Relaxed surfaces of NaLiPt4Al8 (R-3m)

Miller indices refer to the conventional cell with roughly a = 4.3 Å, c = 44.2 Å. A slab's termination, or an adsorbate's site, needn't be the most stable one. Unless it was free, the lattice is the bulk crystal's, which may come from another functional.

A (0001) slab (16 Al, 2 Li, 2 Na and 8 Pt atoms), relaxed in r2SCAN:
28
Lattice="4.2603 0 0 0 7.3791 0 0 0 29.7558" pbc="T T F"
Na 0 7.357 7.513
Al 0 2.498 9.248
Al 2.13 6.108 9.32
Pt 2.13 1.216 9.722
Pt 0 4.93 9.824
Al 2.13 3.669 10.617
Al 0 0.016 10.671
Al 2.13 1.228 12.224
Al 0 4.912 12.272
Pt 0 0 13.236
Pt 2.13 3.685 13.217
Al 0 2.457 13.845
Al 2.13 6.147 13.859
Li 2.13 1.23 14.878
Li 0 4.919 14.878
Al 0 0.003 15.911
Al 2.13 3.692 15.897
Pt 0 2.46 16.52
Pt 2.13 6.154 16.539
Al 2.13 1.231 17.532
Al 0 4.927 17.484
Al 0 2.443 19.085
Al 2.13 6.169 19.139
Pt 0 4.909 19.932
Pt 2.13 1.244 20.034
Al 2.13 3.73 20.436
Al 0 7.341 20.508
Na 0 2.481 22.243

A (11-26) slab (48 Al, 6 Li, 6 Na and 24 Pt atoms), relaxed in r2SCAN with the first 34 atoms held:
84
Lattice="7.3791 0 0 2.4597 15.5315 0 0 0 28.1084" pbc="T T F"
Pt 7.379 14.295 11.629
Al 1.23 6.783 11.701
Al 2.46 15.149 11.872
Al 6.149 8.319 12.139
Al 4.919 1.152 12.31
Pt 8.609 9.172 12.383
Al 3.69 9.6 12.505
Pt 7.379 2.082 12.575
Al 2.46 2.708 12.754
Li 4.919 3.676 13.03
Na 6.149 11.441 13.03
Al 7.379 4.643 13.306
Pt 2.46 5.27 13.485
Al 8.609 13.283 13.555
Al 4.919 6.199 13.75
Pt 3.69 13.711 13.677
Al 6.149 14.564 13.921
Al 2.46 7.734 14.188
Al 1.23 0.568 14.359
Pt 4.919 8.587 14.431
Pt 3.69 1.497 14.624
Al 7.379 9.015 14.553
Al 6.149 2.124 14.802
Li 1.23 3.091 15.078
Na 2.46 10.857 15.078
Al 3.69 4.059 15.354
Pt 6.149 4.685 15.533
Al 4.919 12.699 15.604
Pt 7.379 13.127 15.726
Al 1.23 5.615 15.798
Al 2.46 13.98 15.969
Al 6.149 7.15 16.236
Al 7.379 15.515 16.407
Pt 8.609 8.003 16.479
Al 2.402 0.238 7.487
Pt 4.833 0.031 7.724
Al 7.239 0.85 7.877
Al 4.919 2.342 8.327
Li 4.911 5.022 8.534
Pt 7.286 3.268 8.584
Al 2.342 3.978 8.7
Na 5.74 12.473 8.749
Al 7.5 5.732 9.209
Al 8.601 14.391 9.446
Pt 2.527 6.406 9.494
Pt 3.674 14.906 9.586
Al 4.843 7.395 9.823
Al 3.673 0.167 9.926
Al 2.503 8.86 10.088
Al 1.19 1.774 10.257
Al 7.363 9.945 10.272
Pt 4.919 9.738 10.416
Pt 3.65 2.665 10.515
Al 6.11 3.346 10.732
Na 2.466 11.963 10.866
Li 1.227 4.243 11.08
Al 3.714 5.177 11.257
Pt 6.168 5.874 11.413
Al 4.895 13.786 11.49
Al 3.714 8.512 16.618
Pt 7.36 0.893 16.696
Al 2.435 1.589 16.852
Li 4.922 2.524 17.028
Na 6.143 10.335 17.242
Al 7.418 3.421 17.377
Pt 2.5 4.102 17.593
Pt 3.69 12.56 17.692
Al 8.625 12.353 17.837
Al 4.959 4.993 17.851
Al 6.106 13.439 18.021
Al 2.476 6.599 18.183
Al 3.766 14.903 18.286
Pt 4.935 7.393 18.522
Pt 3.623 0.361 18.614
Al 7.387 7.908 18.662
Al 6.028 1.035 18.9
Al 3.808 2.789 19.408
Na 2.868 9.826 19.36
Pt 6.242 3.499 19.524
Li 1.238 1.745 19.575
Al 1.23 4.425 19.782
Al 6.289 5.917 20.231
Pt 1.317 6.736 20.384
Al 3.748 6.529 20.621

A (0001) slab (8 Al, 1 Li, 1 Na and 4 Pt atoms), relaxed in r2SCAN with the first 5 atoms held:
14
Lattice="4.2603 0 0 -2.1301 3.6895 0 0 0 27.8405" pbc="T T F"
Al 2.13 1.23 12.254
Pt 0 0 13.22
Al 0 2.46 13.872
Li 2.13 1.23 14.878
Al 0 0 15.884
Na 0 0 7.518
Al 0 2.46 9.326
Pt 2.13 1.23 9.735
Al 0 0 10.682
Pt 0 2.46 16.558
Al 2.13 1.23 17.492
Al 0 2.46 19.155
Pt 2.13 1.23 19.943
Al 0 0 20.496

A (2 0 -2 11) slab (56 Al, 7 Li, 7 Na and 28 Pt atoms), relaxed in r2SCAN with the first 39 atoms held:
98
Lattice="4.2603 0 0 -2.1301 32.7921 0 0 0 27.7642" pbc="T T F"
Al 0 23.355 11.476
Na 2.13 14.113 11.611
Al 0 4.871 11.746
Al 0 16.365 11.941
Al 2.13 19.54 11.854
Al 2.13 1.436 11.952
Pt 0 28.105 12.025
Pt 2.13 24.455 12.328
Li 2.13 6.295 12.451
Pt 0 20.928 12.575
Pt 2.13 17.278 12.878
Al 2.13 11.155 12.951
Al 0 25.843 13.049
Al 2.13 29.018 12.961
Al 0 7.72 13.157
Na 0 31.27 13.292
Al 2.13 22.028 13.427
Al 2.13 3.905 13.534
Al 0 0.73 13.622
Al 0 18.593 13.632
Pt 0 12.47 13.705
Pt 2.13 8.82 14.008
Li 0 23.453 14.132
Pt 0 5.293 14.256
Pt 2.13 1.643 14.558
Al 2.13 13.383 14.642
Al 0 28.312 14.631
Al 0 10.208 14.73
Al 2.13 24.877 14.837
Na 0 15.635 14.972
Al 2.13 6.393 15.107
Al 0 21.062 15.214
Al 0 2.958 15.313
Al 2.13 17.887 15.302
Pt 2.13 29.627 15.386
Pt 0 25.977 15.689
Li 0 7.818 15.812
Pt 2.13 22.45 15.936
Pt 0 18.8 16.239
Li 0 20.371 7.316
Al 0 25.239 8.204
Na 0 12.591 8.312
Al 2.13 21.78 8.279
Al 2.13 14.974 8.58
Al 0 18.033 8.746
Pt 2.13 26.53 8.787
Li 0 4.765 9
Pt 0 22.879 9.007
Pt 2.13 19.365 9.202
Pt 0 15.719 9.527
Al 0 27.605 9.558
Al 2.13 24.243 9.707
Al 0 9.616 9.838
Al 2.13 6.182 9.93
Na 2.13 29.86 9.881
Al 0 20.508 10.059
Al 2.13 17.064 10.324
Al 0 32.125 10.289
Al 0 2.415 10.424
Pt 2.13 10.949 10.4
Pt 0 7.274 10.696
Pt 2.13 3.761 10.872
Li 2.13 21.919 10.863
Pt 0 0.104 11.204
Al 0 11.959 11.264
Al 2.13 26.784 11.274
Al 2.13 8.663 11.363
Na 2.13 32.574 16.104
Al 0 12.623 16.267
Al 2.13 27.386 16.341
Al 0 30.494 16.289
Al 2.13 9.032 16.732
Al 0 23.548 16.762
Al 0 5.318 16.954
Al 2.13 20.133 16.983
Pt 2.13 13.92 17.094
Pt 0 10.26 17.255
Al 2.13 1.459 17.369
Li 2.13 25.045 17.351
Pt 2.13 6.612 17.585
Al 2.13 11.56 17.748
Pt 0 2.801 17.792
Al 0 14.666 18.024
Al 2.13 4.107 18.131
Al 2.13 30.382 18.108
Al 0 7.887 18.319
Al 0 26.57 18.291
Na 2.13 17.029 18.351
Pt 0 31.791 18.368
Al 2.13 22.794 18.609
Al 0 19.378 18.698
Al 0 0.389 18.832
Pt 2.13 27.882 18.816
Pt 0 24.18 19.181
Al 0 29.203 19.209
Pt 2.13 20.485 19.455
Al 2.13 25.475 19.835
Al 0 21.774 20.011

A (10-11) slab (24 Al, 3 Li, 3 Na and 12 Pt atoms), relaxed in r2SCAN with the first 19 atoms held:
42
Lattice="4.2603 0 0 -2.1301 14.9863 0 0 0 27.3913" pbc="T T F"
Pt 0 12.735 11.438
Al 0 10.26 11.642
Li 0 7.645 11.857
Al 0 5.029 12.072
Pt 0 2.554 12.276
Al 2.13 13.279 12.627
Al 2.13 8.748 13
Pt 2.13 6.093 13.219
Al 2.13 3.539 13.429
Na 2.13 0.303 13.696
Al 0 12.053 13.962
Pt 0 9.498 14.172
Al 0 6.843 14.391
Al 0 2.313 14.764
Pt 2.13 13.038 15.115
Al 2.13 10.563 15.319
Li 2.13 7.947 15.534
Al 2.13 5.332 15.75
Pt 2.13 2.857 15.953
Al 0 2.098 7.393
Pt 2.13 2.328 8.571
Al 2.13 4.744 8.675
Al 0 8.303 9.407
Pt 0 5.743 9.639
Na 2.13 14.81 9.726
Al 0 3.206 9.853
Al 2.13 11.669 10.449
Pt 2.13 9.194 10.54
Al 2.13 6.658 10.627
Al 2.13 1.882 11.047
Al 0 13.701 16.336
Al 0 9.012 16.677
Pt 0 6.415 16.862
Al 0 3.941 16.951
Al 2.13 12.327 17.532
Na 0 0.776 17.63
Pt 2.13 9.769 17.871
Al 2.13 7.184 17.961
Al 0 10.875 18.757
Pt 0 13.285 18.794
Li 0 8.178 19.322
Al 2.13 13.54 19.956

A (10-17) slab (32 Al, 4 Li, 4 Na and 16 Pt atoms), relaxed in r2SCAN with the first 21 atoms held:
56
Lattice="4.2603 0 0 -2.1301 17.2392 0 0 0 27.5828" pbc="T T F"
Pt 2.13 1.15 11.886
Al 0 13.452 11.894
Al 2.13 5.753 12.072
Na 0 8.027 12.181
Al 2.13 10.3 12.29
Al 0 2.602 12.469
Pt 2.13 14.903 12.476
Pt 0 11.3 13.134
Al 0 16.082 13.217
Li 0 0.328 13.78
Al 0 5.213 13.803
Al 2.13 12.683 13.756
Al 2.13 1.815 14.343
Pt 2.13 6.596 14.426
Pt 0 2.993 15.083
Al 2.13 15.294 15.09
Al 0 7.596 15.269
Na 2.13 9.869 15.378
Al 0 12.143 15.487
Al 2.13 4.445 15.666
Pt 0 16.746 15.673
Al 0 1.602 7.685
Al 0 15.294 8.147
Pt 2.13 2.923 8.157
Al 0 4.062 8.817
Pt 2.13 16.578 8.756
Na 2.13 6.357 8.938
Al 0 8.703 9.009
Al 2.13 11.75 8.963
Al 2.13 0.72 9.257
Pt 0 13.059 9.39
Pt 2.13 9.49 9.898
Al 2.13 14.313 9.906
Al 2.13 3.378 10.615
Al 0 10.85 10.626
Li 0 15.746 10.683
Al 0 0.003 11.159
Pt 0 4.76 11.22
Pt 2.13 13.138 16.34
Al 0 0.659 16.418
Li 2.13 2.16 16.884
Al 2.13 7.012 16.943
Al 0 14.524 16.948
Al 0 3.63 17.548
Pt 0 8.432 17.631
Pt 2.13 4.841 18.301
Al 0 17.191 18.271
Al 2.13 9.218 18.501
Al 0 6.208 18.625
Na 0 11.559 18.615
Al 2.13 13.859 18.745
Pt 0 1.368 18.825
Al 2.13 2.535 19.446
Pt 0 15.002 19.399
Al 2.13 16.341 19.868
Li 0 4.016 20.275

A (10-14) slab (48 Al, 6 Li, 6 Na and 24 Pt atoms), relaxed in r2SCAN with the first 32 atoms held:
84
Lattice="8.5206 0 0 0 15.7251 0 0 0 25.333" pbc="T T F"
Li 2.13 6.708 10.914
Li 6.39 6.708 10.914
Na 2.13 14.571 10.914
Na 6.39 14.571 10.914
Al 0 1.05 11.483
Al 4.26 1.05 11.483
Al 2.13 4.216 11.735
Al 6.39 4.216 11.735
Al 0 8.049 11.768
Al 4.26 8.049 11.768
Al 2.13 11.486 11.93
Al 6.39 11.486 11.93
Pt 2.13 1.857 12.512
Pt 6.39 1.857 12.512
Pt 0 5.519 12.601
Pt 4.26 5.519 12.601
Pt 2.13 9.052 12.732
Pt 6.39 9.052 12.732
Pt 0 12.714 12.821
Pt 4.26 12.714 12.821
Al 0 3.084 13.403
Al 4.26 3.084 13.403
Al 2.13 6.522 13.565
Al 6.39 6.522 13.565
Al 0 10.355 13.598
Al 4.26 10.355 13.598
Al 2.13 13.521 13.85
Al 6.39 13.521 13.85
Na 0 0 14.419
Na 4.26 0 14.419
Li 0 7.863 14.419
Li 4.26 7.863 14.419
Li 0.003 5.543 7.319
Na 8.505 13.422 7.461
Al 2.177 0.038 8.002
Al 6.343 0.059 7.994
Al 2.209 6.787 8.362
Al 6.314 6.786 8.365
Al 0 3.019 8.519
Al 4.262 3.148 8.471
Al 4.263 10.341 8.72
Al 8.52 10.292 8.687
Pt 0 0.617 9.005
Pt 4.26 0.772 9.012
Pt 2.101 4.34 9.142
Pt 6.422 4.339 9.13
Pt 0.001 7.839 9.227
Pt 4.262 7.92 9.303
Pt 2.114 11.547 9.411
Pt 6.409 11.545 9.411
Al 2.128 1.936 9.959
Al 6.392 1.94 9.968
Al 4.265 5.44 9.953
Al 8.517 5.406 10.065
Al 2.112 9.156 10.057
Al 6.411 9.157 10.061
Al 4.262 12.563 10.243
Al 0 12.497 10.337
Al 2.13 2.074 14.996
Al 6.389 2.008 15.09
Al 0.018 5.415 15.276
Al 4.24 5.413 15.272
Al 2.134 9.165 15.268
Al 6.386 9.131 15.38
Al 0.002 12.635 15.374
Al 4.259 12.631 15.365
Pt 0.016 3.024 15.922
Pt 4.242 3.026 15.922
Pt 6.388 6.651 16.03
Pt 2.13 6.732 16.106
Pt 0.029 10.23 16.191
Pt 4.229 10.232 16.203
Pt 6.391 13.799 16.321
Pt 2.131 13.954 16.328
Al 6.387 4.229 16.613
Al 2.131 4.279 16.646
Al 2.13 11.552 16.814
Al 6.389 11.423 16.862
Al 4.336 7.785 16.968
Al 8.442 7.784 16.971
Al 4.307 14.512 17.339
Al 8.474 14.533 17.331
Na 2.146 1.148 17.872
Li 2.127 9.028 18.014

A (11-29) slab (48 Al, 6 Li, 6 Na and 24 Pt atoms), relaxed in r2SCAN with the first 39 atoms held:
84
Lattice="7.3791 0 0 -1.2298 16.2455 0 0 0 28.9805" pbc="T T F"
Al 0 6.943 11.778
Al 3.69 1.926 11.949
Al 6.149 12.528 11.851
Pt 6.149 2.524 12.205
Na 2.46 8.704 12.532
Al 3.69 13.995 12.479
Al 1.23 3.413 12.585
Pt 6.149 14.884 12.859
Al 1.23 15.483 13.115
Al 6.149 4.881 13.213
Al 4.919 10.465 13.285
Li 4.919 0.162 13.511
Pt 0 10.874 13.46
Pt 1.23 5.696 13.562
Al 3.69 6.105 13.737
Al 2.46 11.69 13.809
Al 0 1.088 13.907
Pt 2.46 1.686 14.163
Al 0 13.157 14.437
Al 4.919 2.575 14.543
Na 6.149 7.866 14.49
Pt 2.46 14.046 14.817
Al 4.919 14.645 15.074
Al 2.46 4.043 15.171
Al 1.23 9.627 15.244
Pt 3.69 10.036 15.419
Pt 4.919 4.858 15.52
Li 0 15.57 15.469
Al 0 5.267 15.695
Al 6.149 10.852 15.768
Al 3.69 0.25 15.865
Pt 6.149 0.848 16.122
Na 2.46 7.028 16.449
Al 3.69 12.319 16.396
Al 1.23 1.737 16.502
Pt 6.149 13.208 16.776
Al 1.23 13.807 17.032
Al 6.149 3.205 17.13
Al 4.919 8.789 17.202
Pt 3.439 13.649 7.905
Na 1.871 11.003 8.067
Al 5.84 14.221 8.11
Al 1.116 14.772 8.102
Li 4.892 2.51 8.62
Al 3.7 15.949 8.673
Pt 0.069 0.28 8.989
Al 2.494 1.102 9.212
Al 4.843 12.091 9.34
Pt -0.078 12.687 9.548
Al 0.08 2.666 9.975
Al 2.388 13.341 10.087
Pt 2.513 3.362 10.337
Na 5.784 9.324 10.491
Al -0.056 14.895 10.636
Al 4.87 4.246 10.786
Pt 2.433 15.726 10.945
Al 6.126 0.17 11.135
Al 2.508 5.697 11.273
Al 1.147 11.218 11.264
Pt 3.66 11.674 11.504
Li 1.244 1.005 11.621
Pt 4.942 6.501 11.699
Pt -0.024 9.241 17.286
Li 3.674 14.716 17.362
Pt 1.259 4.043 17.475
Al 3.762 4.49 17.713
Al 2.406 10.043 17.703
Al 6.17 15.557 17.844
Pt 2.486 0.016 18.033
Al 0.038 11.496 18.213
Al 4.965 0.828 18.332
Na 6.572 6.432 18.547
Pt 2.407 12.366 18.644
Al 2.543 2.414 18.935
Al 4.85 13.058 19.006
Pt 5.005 3.002 19.427
Al 0.103 3.567 19.62
Al 2.397 14.616 19.76
Pt 4.821 15.452 19.982
Al -0.03 16.004 20.297
Li 0.047 13.151 20.469
Al 3.816 0.913 20.874
Al 6.459 1.481 20.912
Pt 1.484 2.02 21.096

A (20-25) slab (48 Al, 6 Li, 6 Na and 24 Pt atoms), relaxed in r2SCAN with the first 35 atoms held:
84
Lattice="4.2603 0 0 -2.1301 30.4979 0 0 0 27.6382" pbc="T T F"
Al 2.13 4.496 11.638
Al 0 21.454 11.914
Pt 2.13 27.69 11.886
Na 2.13 14.877 12.012
Pt 2.13 2.064 12.139
Al 0 8.3 12.11
Al 2.13 25.258 12.387
Pt 0 5.691 12.648
Al 2.13 11.696 12.667
Al 0 17.001 12.831
Li 2.13 22.687 12.916
Al 0 28.374 13.001
Al 0 3.181 13.164
Pt 2.13 9.186 13.184
Al 2.13 20.117 13.445
Al 2.13 6.577 13.721
Pt 0 12.813 13.693
Na 0 0 13.819
Pt 2.13 17.685 13.945
Al 0 23.921 13.917
Al 0 10.381 14.193
Pt 0 21.312 14.454
Al 2.13 27.317 14.474
Al 2.13 2.124 14.638
Li 0 7.81 14.723
Al 2.13 13.497 14.808
Al 0 18.802 14.971
Pt 2.13 24.807 14.991
Al 0 5.24 15.252
Al 2.13 22.198 15.528
Pt 0 28.434 15.5
Na 0 15.621 15.626
Al 2.13 9.044 15.724
Pt 0 2.808 15.752
Al 0 26.002 16
Al 2.13 0.973 7.389
Li 0 6.364 7.388
Al 0 3.757 8.269
Pt 0 1.359 8.517
Na 0 14.15 8.492
Al 2.13 7.503 8.639
Pt 2.13 4.955 9.013
Li 0 21.965 9.207
Al 0 10.894 9.289
Al 2.13 16.426 9.263
Pt 0 8.421 9.608
Al 2.13 2.457 9.654
Na 0 29.542 9.967
Al 0 5.872 10.104
Pt 2.13 12.06 10.141
Al 0 19.35 10.073
Pt 0 16.933 10.342
Al 2.13 23.138 10.424
Al 2.13 9.611 10.557
Pt 2.13 20.571 10.813
Al 0 1.243 11.007
Al 0 26.482 11.036
Li 2.13 7.058 11.191
Al 0 12.85 11.204
Al 2.13 18.077 11.419
Pt 0 24.033 11.413
Pt 2.13 6.479 16.207
Al 0 12.522 16.246
Li 0 23.442 16.423
Al 2.13 17.445 16.524
Al 2.13 4.016 16.589
Al 2.13 29.265 16.638
Pt 0 10.035 16.69
Al 0 20.886 17.097
Al 0 7.524 17.21
Pt 2.13 13.653 17.299
Pt 0 18.418 17.427
Al 2.13 11.19 17.495
Al 2.13 24.553 17.629
Na 2.13 0.976 17.698
Pt 2.13 22.039 18.011
Al 0 28.097 17.985
Al 2.13 19.541 18.216
Al 0 14.282 18.364
Pt 0 25.6 18.495
Al 0 23.096 18.984
Pt 2.13 29.124 19.148
Al 2.13 26.71 19.317
Al 0 29.502 20.287
